Relaxed surfaces of ZnMnTeO6 (P312)

Miller indices refer to the conventional cell with roughly a = 5.0 Å, c = 4.5 Å. A slab's termination, or an adsorbate's site, needn't be the most stable one. Unless it was free, the lattice is the bulk crystal's, which may come from another functional.

A (0001) slab with H2O added as an adsorbate (2 H, 8 Mn, 49 O, 8 Te and 8 Zn atoms), relaxed in r2SCAN+U with the first 22 atoms held:
75
Lattice="8.626 0 0 0 9.9604 0 0 0 23.267" pbc="T T F"
Zn 8.606 9.951 6.78
Zn 4.312 2.505 6.85
O 4.282 0.62 7.032
O 1.599 0.935 7.039
O 6.989 0.942 7.025
O 2.681 3.43 7.021
O 5.956 3.41 7.004
O 4.286 5.576 7.047
O 8.609 8.088 7.017
O 8.575 3.085 7.072
O 1.657 5.876 7.064
O 7.041 5.956 7.077
O 5.953 8.38 7.075
O 2.676 8.466 7.064
Mn 7.189 2.506 8.125
Mn 2.898 5.02 8.104
Te 5.762 5.036 8.102
Te 1.47 7.426 8.103
Mn 7.176 7.453 8.117
Mn 2.838 9.929 8.132
Te 1.39 2.543 8.162
Te 5.724 9.9 8.152
O 2.787 1.636 9.124
O 5.773 1.62 9.104
O 7.099 4.082 9.146
O 4.331 4.186 9.111
O 1.483 9.103 9.139
O 8.584 1.712 9.166
O 1.515 4.136 9.181
O 2.843 6.583 9.176
O 5.851 6.621 9.199
O 0.01 6.758 9.163
O 7.15 9.108 9.162
O 4.256 9.22 9.179
Zn 4.3 2.529 10.38
Zn 0.002 5.024 10.351
Zn 4.31 7.437 10.413
Zn 8.622 9.922 10.399
O 4.269 0.763 11.587
O 7.119 0.852 11.648
O 8.576 3.236 11.609
O 2.812 3.359 11.579
O 5.829 3.356 11.604
O 4.32 5.702 11.581
O 1.526 5.846 11.567
O 7.161 5.86 11.604
O 5.832 8.315 11.59
O 2.781 8.383 11.626
O 1.46 0.873 11.69
O 0.012 8.275 11.674
Mn 7.153 2.515 12.636
Te 1.427 2.56 12.631
Mn 2.863 5.002 12.628
Te 5.769 5.013 12.643
Te 5.7 9.915 12.602
Te 1.452 7.422 12.672
Mn 7.206 7.427 12.676
Mn 2.886 9.957 12.656
O 5.904 1.558 13.697
O 6.947 3.971 13.742
O 1.648 4.084 13.701
O 4.279 4.344 13.69
O 2.735 6.495 13.686
O 5.964 6.552 13.706
O 8.6 6.881 13.732
O 4.268 9.375 13.706
O 2.709 1.572 13.751
O 8.599 1.88 13.752
O 1.649 9.045 13.776
O 6.985 9.02 13.752
Zn 8.622 9.946 13.856
Zn 4.3 2.493 14.3
H 6.118 3.433 15.474
O 5.328 3.122 15.967
H 4.94 3.929 16.324

A (0001) slab with H2O added as an adsorbate (2 H, 8 Mn, 49 O, 8 Te and 8 Zn atoms), relaxed in r2SCAN+U with the first 22 atoms held:
75
Lattice="8.626 0 0 0 9.9604 0 0 0 23.267" pbc="T T F"
Zn 8.606 9.951 6.78
Zn 4.312 2.505 6.85
O 4.282 0.62 7.032
O 1.599 0.935 7.039
O 6.989 0.942 7.025
O 2.681 3.43 7.021
O 5.956 3.41 7.004
O 4.286 5.576 7.047
O 8.609 8.088 7.017
O 8.575 3.085 7.072
O 1.657 5.876 7.064
O 7.041 5.956 7.077
O 5.953 8.38 7.075
O 2.676 8.466 7.064
Mn 7.189 2.506 8.125
Mn 2.898 5.02 8.104
Te 5.762 5.036 8.102
Te 1.47 7.426 8.103
Mn 7.176 7.453 8.117
Mn 2.838 9.929 8.132
Te 1.39 2.543 8.162
Te 5.724 9.9 8.152
O 2.792 1.64 9.118
O 5.77 1.624 9.097
O 4.33 4.193 9.116
O 1.481 9.103 9.135
O 8.582 1.714 9.164
O 1.52 4.132 9.189
O 7.093 4.08 9.153
O 2.84 6.579 9.18
O 5.85 6.618 9.2
O 0.01 6.749 9.157
O 7.153 9.111 9.159
O 4.257 9.222 9.181
Zn 8.622 5.024 10.349
Zn 4.301 2.538 10.362
Zn 4.313 7.417 10.411
Zn 8.616 9.93 10.424
O 4.275 0.795 11.588
O 1.482 0.886 11.63
O 7.085 0.882 11.611
O 8.567 3.227 11.606
O 2.84 3.344 11.633
O 4.322 5.699 11.629
O 1.523 5.823 11.589
O 7.162 5.864 11.611
O 0.014 8.222 11.614
O 5.839 8.312 11.563
O 2.789 8.369 11.593
O 5.791 3.352 11.656
Te 1.404 2.533 12.626
Te 1.45 7.435 12.645
Mn 2.876 9.949 12.617
Te 5.711 9.916 12.576
Mn 7.153 2.514 12.651
Mn 2.855 4.999 12.671
Te 5.787 5.03 12.686
Mn 7.212 7.45 12.653
O 2.679 1.535 13.744
O 5.913 1.546 13.733
O 8.594 1.83 13.742
O 6.986 3.98 13.728
O 1.636 4.054 13.711
O 2.708 6.508 13.699
O 5.983 6.588 13.719
O 7.007 9.045 13.691
O 1.635 9.064 13.709
O 4.27 9.365 13.665
O 4.295 4.376 13.777
O 8.608 6.931 13.756
Zn 4.293 2.504 13.933
Zn 0.009 9.948 14.285
H 0.039 7.917 15.501
O 8.53 8.77 15.97
H 7.62 8.717 16.285

A (0001) slab with NH3 added as an adsorbate (3 H, 8 Mn, 1 N, 48 O, 8 Te and 8 Zn atoms), relaxed in r2SCAN+U with the first 22 atoms held:
76
Lattice="8.626 0 0 0 9.9604 0 0 0 23.267" pbc="T T F"
Zn 8.606 9.951 6.78
Zn 4.312 2.505 6.85
O 4.282 0.62 7.032
O 1.599 0.935 7.039
O 6.989 0.942 7.025
O 2.681 3.43 7.021
O 5.956 3.41 7.004
O 4.286 5.576 7.047
O 8.609 8.088 7.017
O 8.575 3.085 7.072
O 1.657 5.876 7.064
O 7.041 5.956 7.077
O 5.953 8.38 7.075
O 2.676 8.466 7.064
Mn 7.189 2.506 8.125
Mn 2.898 5.02 8.104
Te 5.762 5.036 8.102
Te 1.47 7.426 8.103
Mn 7.176 7.453 8.117
Mn 2.838 9.929 8.132
Te 1.39 2.543 8.162
Te 5.724 9.9 8.152
O 2.788 1.637 9.123
O 5.775 1.619 9.105
O 7.099 4.082 9.146
O 4.331 4.186 9.111
O 1.483 9.102 9.138
O 8.582 1.713 9.165
O 1.514 4.136 9.18
O 2.841 6.581 9.178
O 5.849 6.622 9.198
O 0.01 6.759 9.165
O 7.149 9.108 9.163
O 4.256 9.22 9.179
Zn 0.001 5.025 10.35
Zn 4.311 2.532 10.381
Zn 4.312 7.437 10.416
Zn 8.616 9.919 10.394
O 4.27 0.761 11.581
O 8.581 3.24 11.608
O 2.814 3.361 11.575
O 5.834 3.359 11.601
O 4.322 5.703 11.588
O 1.527 5.828 11.583
O 7.16 5.882 11.592
O 5.829 8.329 11.599
O 2.783 8.36 11.625
O 1.45 0.862 11.666
O 7.115 0.856 11.672
O 0.015 8.279 11.68
Te 1.431 2.55 12.616
Mn 2.879 4.992 12.64
Te 5.783 5.019 12.643
Mn 2.879 9.95 12.637
Te 5.692 9.928 12.617
Mn 7.153 2.533 12.65
Te 1.453 7.41 12.675
Mn 7.202 7.438 12.677
O 2.702 1.549 13.707
O 5.889 1.581 13.727
O 6.984 3.996 13.714
O 1.679 4.051 13.725
O 4.308 4.339 13.693
O 2.731 6.483 13.702
O 5.963 6.564 13.703
O 8.597 6.883 13.734
O 4.257 9.38 13.711
O 8.607 1.882 13.75
O 1.649 9.04 13.769
O 6.977 9.028 13.765
Zn 8.622 9.946 13.799
Zn 4.309 2.49 14.345
H 2.717 3.547 15.814
N 3.585 3.113 16.132
H 4.155 3.849 16.534
H 3.367 2.435 16.851

A (0001) slab with NH3 added as an adsorbate (3 H, 8 Mn, 1 N, 48 O, 8 Te and 8 Zn atoms), relaxed in r2SCAN+U with the first 22 atoms held:
76
Lattice="8.626 0 0 0 9.9604 0 0 0 23.267" pbc="T T F"
Zn 8.606 9.951 6.78
Zn 4.312 2.505 6.85
O 4.282 0.62 7.032
O 1.599 0.935 7.039
O 6.989 0.942 7.025
O 2.681 3.43 7.021
O 5.956 3.41 7.004
O 4.286 5.576 7.047
O 8.609 8.088 7.017
O 8.575 3.085 7.072
O 1.657 5.876 7.064
O 7.041 5.956 7.077
O 5.953 8.38 7.075
O 2.676 8.466 7.064
Mn 7.189 2.506 8.125
Mn 2.898 5.02 8.104
Te 5.762 5.036 8.102
Te 1.47 7.426 8.103
Mn 7.176 7.453 8.117
Mn 2.838 9.929 8.132
Te 1.39 2.543 8.162
Te 5.724 9.9 8.152
O 2.792 1.64 9.118
O 5.77 1.624 9.098
O 4.33 4.193 9.116
O 1.481 9.103 9.136
O 8.583 1.714 9.164
O 1.521 4.131 9.19
O 7.093 4.079 9.153
O 2.84 6.579 9.179
O 5.849 6.619 9.199
O 0.01 6.748 9.156
O 7.153 9.111 9.159
O 4.257 9.224 9.182
Zn 8.623 5.026 10.348
Zn 4.302 2.535 10.357
Zn 4.312 7.419 10.412
Zn 8.616 9.929 10.425
O 4.278 0.798 11.6
O 1.486 0.887 11.627
O 7.084 0.881 11.611
O 8.567 3.228 11.602
O 2.846 3.342 11.637
O 4.321 5.701 11.63
O 1.528 5.824 11.587
O 7.158 5.862 11.605
O 0.013 8.223 11.608
O 5.836 8.313 11.564
O 2.789 8.369 11.597
O 5.785 3.349 11.661
Te 1.403 2.533 12.622
Mn 7.154 2.513 12.649
Te 1.444 7.436 12.646
Mn 2.875 9.948 12.619
Te 5.716 9.911 12.583
Mn 2.854 5.002 12.671
Te 5.787 5.032 12.683
Mn 7.215 7.448 12.651
O 2.674 1.535 13.748
O 5.919 1.543 13.738
O 8.594 1.832 13.734
O 6.987 3.981 13.726
O 1.635 4.054 13.71
O 2.703 6.51 13.702
O 5.985 6.588 13.718
O 8.603 6.92 13.742
O 7.017 9.04 13.694
O 1.629 9.065 13.707
O 4.27 9.366 13.672
O 4.296 4.379 13.778
Zn 4.295 2.504 13.88
Zn 0.002 0.001 14.328
H 8.533 8.033 15.762
N 8.573 8.994 16.11
H 0.767 9.077 16.698
H 7.746 9.148 16.675

A (0001) slab (8 Mn, 48 O, 8 Te and 8 Zn atoms), relaxed in r2SCAN+U with the first 22 atoms held:
72
Lattice="8.626 0 0 0 9.9604 0 0 0 23.267" pbc="T T F"
Zn 8.606 9.951 6.78
Zn 4.312 2.505 6.85
O 4.282 0.62 7.032
O 1.599 0.935 7.039
O 6.989 0.942 7.025
O 2.681 3.43 7.021
O 5.956 3.41 7.004
O 4.286 5.576 7.047
O 8.609 8.088 7.017
O 8.575 3.085 7.072
O 1.657 5.876 7.064
O 7.041 5.956 7.077
O 5.953 8.38 7.075
O 2.676 8.466 7.064
Mn 7.189 2.506 8.125
Mn 2.898 5.02 8.104
Te 5.762 5.036 8.102
Te 1.47 7.426 8.103
Mn 7.176 7.453 8.117
Mn 2.838 9.929 8.132
Te 1.39 2.543 8.162
Te 5.724 9.9 8.152
O 2.789 1.637 9.122
O 5.773 1.621 9.103
O 4.33 4.189 9.112
O 1.483 9.103 9.137
O 8.583 1.711 9.164
O 1.518 4.133 9.186
O 7.095 4.08 9.15
O 2.843 6.582 9.177
O 5.848 6.621 9.198
O 0.011 6.755 9.162
O 7.151 9.109 9.161
O 4.257 9.223 9.182
Zn 8.625 5.025 10.349
Zn 4.306 2.531 10.363
Zn 4.312 7.428 10.417
Zn 8.617 9.922 10.405
O 4.272 0.782 11.606
O 7.104 0.855 11.648
O 8.571 3.228 11.587
O 2.838 3.344 11.606
O 5.798 3.349 11.633
O 4.326 5.697 11.605
O 1.538 5.833 11.569
O 7.157 5.87 11.591
O 5.833 8.32 11.584
O 2.785 8.374 11.62
O 1.463 0.872 11.666
O 0.019 8.262 11.655
Mn 7.154 2.524 12.64
Te 1.413 2.553 12.617
Mn 2.865 5.001 12.649
Mn 2.878 9.948 12.644
Te 5.705 9.91 12.608
Te 5.785 5.026 12.666
Te 1.451 7.418 12.666
Mn 7.213 7.432 12.665
O 2.68 1.551 13.745
O 5.915 1.557 13.733
O 8.597 1.872 13.739
O 6.991 3.987 13.707
O 1.641 4.074 13.692
O 2.731 6.497 13.69
O 5.971 6.577 13.705
O 8.6 6.879 13.722
O 4.264 9.37 13.698
O 4.298 4.366 13.752
O 1.643 9.042 13.763
O 6.995 9.022 13.75
Zn 0 9.947 13.922
Zn 4.297 2.504 13.99
